Relaxed structures: Sr2Zr3O8

Films of Sr2Zr3O8 with (110) faces were cut to different thicknesses. Each has the bulk's composition, and bare surfaces. Indices refer to the conventional cell of the ordered crystal (C2/m). The in-plane lattice was held at the bulk's, and all atoms relaxed.

Sr2Zr3O8 (C2/m), relaxed in r2SCAN+D3(BJ):
{"group": "C2/m", "cell": {"a": 11.797, "b": 6.566, "c": 5.481, "beta": 110.97}, "sites": [["O", "4i", 0.0971, 0, 0.4084], ["O", "4i", 0.1037, 0.5, 0.4548], ["O", "8j", 0.104, 0.2165, 0.8921], ["Sr", "4i", 0.2198, 0.5, 0.1579], ["Zr", "2a", 0, 0, 0], ["Zr", "4h", 0, 0.2631, 0.5]]}

The (110) surface of Sr2Zr3O8 (C2/m), 5.6 Å film, relaxed in HSE06:
13
Lattice="5.4814 -0.0013 0 -2.1054 6.4386 0 0 0 17.465" pbc="T T F"
O -0.147 5.686 6.552
O 4.504 2.734 6.988
Sr -0.05 0.41 7.139
Zr 0.466 4.117 7.345
O 2.351 4.738 7.959
O 1.588 2.024 8.257
Zr 3.377 3.067 8.733
O -0.316 4.11 9.208
O 4.402 1.395 9.506
Zr 0.806 2.017 10.12
Sr 1.322 5.725 10.326
O 2.25 3.399 10.477
O 1.419 0.448 10.913

The (110) surface of Sr2Zr3O8 (C2/m), 5.6 Å film, relaxed in PBEsol:
13
Lattice="5.4633 0.0001 0 -2.0968 6.3967 0 0 0 17.465" pbc="T T F"
O -0.153 5.679 6.572
O 4.477 2.724 6.982
Sr -0.063 0.418 7.16
Zr 0.467 4.097 7.353
O 2.344 4.732 7.985
O 1.577 2.01 8.246
Zr 3.366 3.048 8.733
O -0.307 4.086 9.219
O 4.389 1.364 9.48
Zr 0.802 1.999 10.112
Sr 1.333 5.677 10.305
O 2.256 3.371 10.483
O 1.422 0.416 10.893

The (110) surface of Sr2Zr3O8 (C2/m), 5.6 Å film, relaxed in r2SCAN:
13
Lattice="5.4927 -0.004 0 -2.1129 6.4428 0 0 0 17.465" pbc="T T F"
O -0.138 5.72 6.568
O 4.502 2.75 6.974
Sr -0.067 0.42 7.136
Zr 0.468 4.13 7.349
O 2.357 4.755 7.982
O 1.583 2.03 8.243
Zr 3.382 3.066 8.733
O -0.311 4.107 9.222
O 4.408 1.378 9.483
Zr 0.803 2.007 10.116
Sr 1.339 5.716 10.329
O 2.262 3.383 10.491
O 1.41 0.417 10.897

The (110) surface of Sr2Zr3O8 (C2/m), 5.6 Å film, relaxed in r2SCAN+D3(BJ):
13
Lattice="5.4806 -0.0035 0 -2.1076 6.4134 0 0 0 17.465" pbc="T T F"
O -0.129 5.705 6.562
O 4.489 2.743 6.971
Sr -0.072 0.421 7.127
Zr 0.47 4.116 7.349
O 2.354 4.74 7.987
O 1.577 2.018 8.242
Zr 3.375 3.053 8.733
O -0.308 4.092 9.223
O 4.397 1.365 9.478
Zr 0.8 1.993 10.116
Sr 1.341 5.688 10.338
O 2.262 3.363 10.494
O 1.398 0.404 10.903

The (110) surface of Sr2Zr3O8 (C2/m), 11.2 Å film, relaxed in HSE06:
26
Lattice="5.4814 -0.0013 0 -2.1054 6.4386 0 0 0 23.0892" pbc="T T F"
O -0.118 5.713 6.646
O 4.49 2.755 6.919
Sr -0.055 0.413 7.14
Zr 0.462 4.104 7.383
O 2.367 4.702 7.947
O 1.52 2.074 8.215
Zr 3.306 2.961 8.605
O 4.409 1.315 9.345
O -0.313 3.998 9.268
Zr 0.631 2.154 10.194
Sr 1.354 5.734 10.357
O 2.331 3.32 10.472
O 1.339 0.413 10.978
O -0.066 2.35 12.111
O 2.318 5.88 12.617
Sr 3.295 3.467 12.732
Zr 0.642 0.609 12.895
O 2.345 1.447 13.744
O -0.52 5.204 13.821
Zr 1.343 6.24 14.484
O 5.234 0.689 14.874
O 2.282 4.499 15.142
Zr -1.294 5.099 15.706
Sr 1.328 2.351 15.949
O 2.264 0.008 16.17
O -0.714 3.489 16.444

The (110) surface of Sr2Zr3O8 (C2/m), 11.2 Å film, relaxed in PBEsol:
26
Lattice="5.4633 0.0001 0 -2.0968 6.3967 0 0 0 23.0892" pbc="T T F"
O -0.121 5.725 6.671
O 4.467 2.76 6.928
Sr -0.067 0.436 7.162
Zr 0.459 4.103 7.407
O 2.36 4.714 7.986
O 1.504 2.077 8.216
Zr 3.292 2.959 8.617
O 4.393 1.31 9.346
O -0.313 4 9.29
Zr 0.627 2.151 10.202
Sr 1.359 5.701 10.353
O 2.328 3.315 10.487
O 1.342 0.404 10.971
O -0.073 2.342 12.118
O 2.308 5.829 12.602
Sr 3.277 3.442 12.736
Zr 0.642 0.596 12.888
O 2.34 1.437 13.743
O -0.514 5.143 13.799
Zr 1.344 6.184 14.472
O 5.229 0.669 14.873
O 2.276 4.429 15.104
Zr -1.286 5.04 15.682
Sr 1.336 2.31 15.927
O 0.17 6.383 16.161
O -0.706 3.418 16.418

The (110) surface of Sr2Zr3O8 (C2/m), 11.2 Å film, relaxed in r2SCAN:
26
Lattice="5.4927 -0.004 0 -2.1129 6.4428 0 0 0 23.0892" pbc="T T F"
O -0.109 5.757 6.648
O 4.491 2.778 6.904
Sr -0.067 0.431 7.128
Zr 0.46 4.129 7.381
O 2.372 4.729 7.959
O 1.515 2.087 8.201
Zr 3.309 2.972 8.6
O 4.415 1.32 9.335
O -0.315 4.018 9.272
Zr 0.63 2.159 10.193
Sr 1.358 5.738 10.35
O 2.337 3.326 10.475
O 1.339 0.407 10.97
O -0.065 2.358 12.119
O 2.317 5.878 12.614
Sr 3.296 3.466 12.739
Zr 0.644 0.605 12.897
O 2.352 1.441 13.754
O -0.524 5.189 13.817
Zr 1.345 6.232 14.489
O 5.252 0.673 14.888
O 2.282 4.474 15.13
Zr -1.299 5.078 15.708
Sr 1.342 2.333 15.961
O 0.163 6.425 16.185
O -0.73 3.45 16.441

The (110) surface of Sr2Zr3O8 (C2/m), 11.2 Å film, relaxed in r2SCAN+D3(BJ):
26
Lattice="5.4806 -0.0035 0 -2.1076 6.4134 0 0 0 23.0892" pbc="T T F"
O -0.1 5.749 6.648
O 4.478 2.775 6.906
Sr -0.072 0.436 7.126
Zr 0.461 4.121 7.388
O 2.367 4.722 7.972
O 1.508 2.083 8.203
Zr 3.302 2.964 8.606
O 4.403 1.314 9.338
O -0.315 4.009 9.278
Zr 0.627 2.152 10.195
Sr 1.357 5.713 10.354
O 2.334 3.313 10.479
O 1.334 0.399 10.969
O -0.062 2.353 12.12
O 2.31 5.849 12.61
Sr 3.288 3.449 12.735
Zr 0.645 0.6 12.895
O 2.349 1.434 13.751
O -0.521 5.156 13.811
Zr 1.343 6.198 14.483
O 5.244 0.666 14.886
O 2.277 4.44 15.117
Zr -1.297 5.045 15.702
Sr 1.344 2.316 15.963
O 0.167 6.386 16.183
O -0.736 3.416 16.441

The (110) surface of Sr2Zr3O8 (C2/m), 16.9 Å film, relaxed in HSE06:
39
Lattice="5.4814 -0.0013 0 -2.1054 6.4386 0 0 0 28.7133" pbc="T T F"
O -0.118 5.706 6.637
O 4.488 2.746 6.909
Sr -0.052 0.409 7.135
Zr 0.461 4.093 7.369
O 2.365 4.697 7.936
O 1.521 2.066 8.212
Zr 3.305 2.956 8.6
O 4.413 1.316 9.338
O -0.312 3.995 9.255
Zr 0.632 2.157 10.196
Sr 1.345 5.731 10.313
O 2.331 3.318 10.463
O 1.338 0.413 10.977
O -0.058 2.35 12.117
O 2.307 5.883 12.554
Sr 3.305 3.466 12.742
Zr 0.637 0.593 12.887
O 2.348 1.41 13.728
O -0.555 5.225 13.808
Zr 1.272 6.134 14.357
O 5.205 0.605 14.905
O 2.302 4.421 14.985
Zr -1.469 5.238 15.826
Sr 1.345 2.364 15.971
O 0.238 6.386 16.16
O -0.774 3.481 16.596
O 3.312 5.417 17.737
O 2.318 2.512 18.25
Sr 3.305 0.1 18.4
Zr 4.018 3.673 18.517
O 0.237 4.514 19.375
O -0.519 1.837 19.458
Zr 1.344 2.874 20.114
O 3.128 3.764 20.502
O 2.285 1.133 20.777
Zr 4.189 1.737 21.345
Sr -0.78 5.423 21.578
O 0.161 3.084 21.804
O 4.768 0.124 22.076

The (110) surface of Sr2Zr3O8 (C2/m), 16.9 Å film, relaxed in PBEsol:
39
Lattice="5.4633 0.0001 0 -2.0968 6.3967 0 0 0 28.7133" pbc="T T F"
O -0.111 5.7 6.663
O 4.477 2.734 6.923
Sr -0.05 0.417 7.164
Zr 0.47 4.077 7.394
O 2.37 4.693 7.974
O 1.518 2.054 8.221
Zr 3.303 2.942 8.616
O 4.408 1.298 9.347
O -0.302 3.987 9.277
Zr 0.639 2.146 10.209
Sr 1.353 5.69 10.318
O 2.339 3.307 10.483
O 1.347 0.4 10.985
O -0.059 2.351 12.126
O 2.299 5.836 12.551
Sr 3.294 3.452 12.751
Zr 0.636 0.591 12.893
O 2.342 1.417 13.737
O -0.554 5.18 13.806
Zr 1.27 6.095 14.357
O 5.19 0.614 14.907
O 2.294 4.377 14.976
Zr -1.463 5.203 15.821
Sr 1.342 2.342 15.962
O 0.24 6.355 16.162
O -0.768 3.443 16.587
O 3.289 5.394 17.728
O 2.297 2.487 18.231
Sr 3.283 0.104 18.395
Zr 3.997 3.648 18.505
O -0.525 1.807 19.436
O 0.228 4.496 19.366
Zr 1.333 2.852 20.097
O 3.118 3.74 20.492
O 2.266 1.101 20.74
Zr 4.166 1.717 21.32
Sr -0.777 5.377 21.549
O 0.159 3.06 21.79
O 4.747 0.094 22.05

The (110) surface of Sr2Zr3O8 (C2/m), 16.9 Å film, relaxed in r2SCAN:
39
Lattice="5.4927 -0.004 0 -2.1129 6.4428 0 0 0 28.7133" pbc="T T F"
O -0.108 5.75 6.63
O 4.491 2.77 6.886
Sr -0.062 0.428 7.116
Zr 0.461 4.119 7.358
O 2.371 4.725 7.938
O 1.518 2.081 8.192
Zr 3.309 2.969 8.587
O 4.42 1.323 9.322
O -0.313 4.017 9.251
Zr 0.632 2.166 10.187
Sr 1.349 5.738 10.301
O 2.339 3.328 10.459
O 1.338 0.411 10.963
O -0.056 2.366 12.117
O 2.307 5.884 12.547
Sr 3.31 3.473 12.74
Zr 0.639 0.598 12.883
O 2.355 1.416 13.729
O -0.561 5.222 13.804
Zr 1.272 6.137 14.357
O 5.217 0.608 14.91
O 2.302 4.415 14.985
Zr -1.475 5.237 15.83
Sr 1.346 2.358 15.973
O 0.236 6.389 16.167
O -0.78 3.469 16.596
O 3.318 5.42 17.75
O 2.318 2.503 18.254
Sr 3.308 0.093 18.412
Zr 4.025 3.665 18.526
O 0.237 4.508 19.391
O -0.523 1.818 19.463
Zr 1.347 2.862 20.126
O 3.139 3.75 20.522
O 2.285 1.106 20.775
Zr 4.196 1.712 21.355
Sr -0.774 5.406 21.598
O 0.166 3.061 21.827
O 4.765 0.081 22.083

The (110) surface of Sr2Zr3O8 (C2/m), 16.9 Å film, relaxed in r2SCAN+D3(BJ):
39
Lattice="5.4806 -0.0035 0 -2.1076 6.4134 0 0 0 28.7133" pbc="T T F"
O -0.1 5.744 6.637
O 4.476 2.77 6.896
Sr -0.068 0.435 7.122
Zr 0.46 4.113 7.37
O 2.366 4.72 7.958
O 1.51 2.079 8.201
Zr 3.302 2.964 8.6
O 4.408 1.32 9.332
O -0.315 4.012 9.263
Zr 0.629 2.161 10.195
Sr 1.346 5.716 10.312
O 2.336 3.319 10.47
O 1.332 0.407 10.969
O -0.053 2.367 12.124
O 2.301 5.859 12.549
Sr 3.303 3.46 12.743
Zr 0.637 0.598 12.887
O 2.35 1.415 13.731
O -0.559 5.194 13.803
Zr 1.27 6.109 14.357
O 5.206 0.611 14.911
O 2.296 4.389 14.982
Zr -1.471 5.21 15.826
Sr 1.344 2.345 15.97
O 0.238 6.359 16.164
O -0.78 3.441 16.589
O 3.315 5.398 17.744
O 2.311 2.486 18.243
Sr 3.3 0.089 18.401
Zr 4.018 3.644 18.518
O 0.239 4.485 19.381
O -0.519 1.797 19.451
Zr 1.345 2.841 20.113
O 3.137 3.726 20.513
O 2.281 1.085 20.755
Zr 4.186 1.691 21.343
Sr -0.766 5.373 21.592
O 0.17 3.035 21.818
O 4.747 0.061 22.077
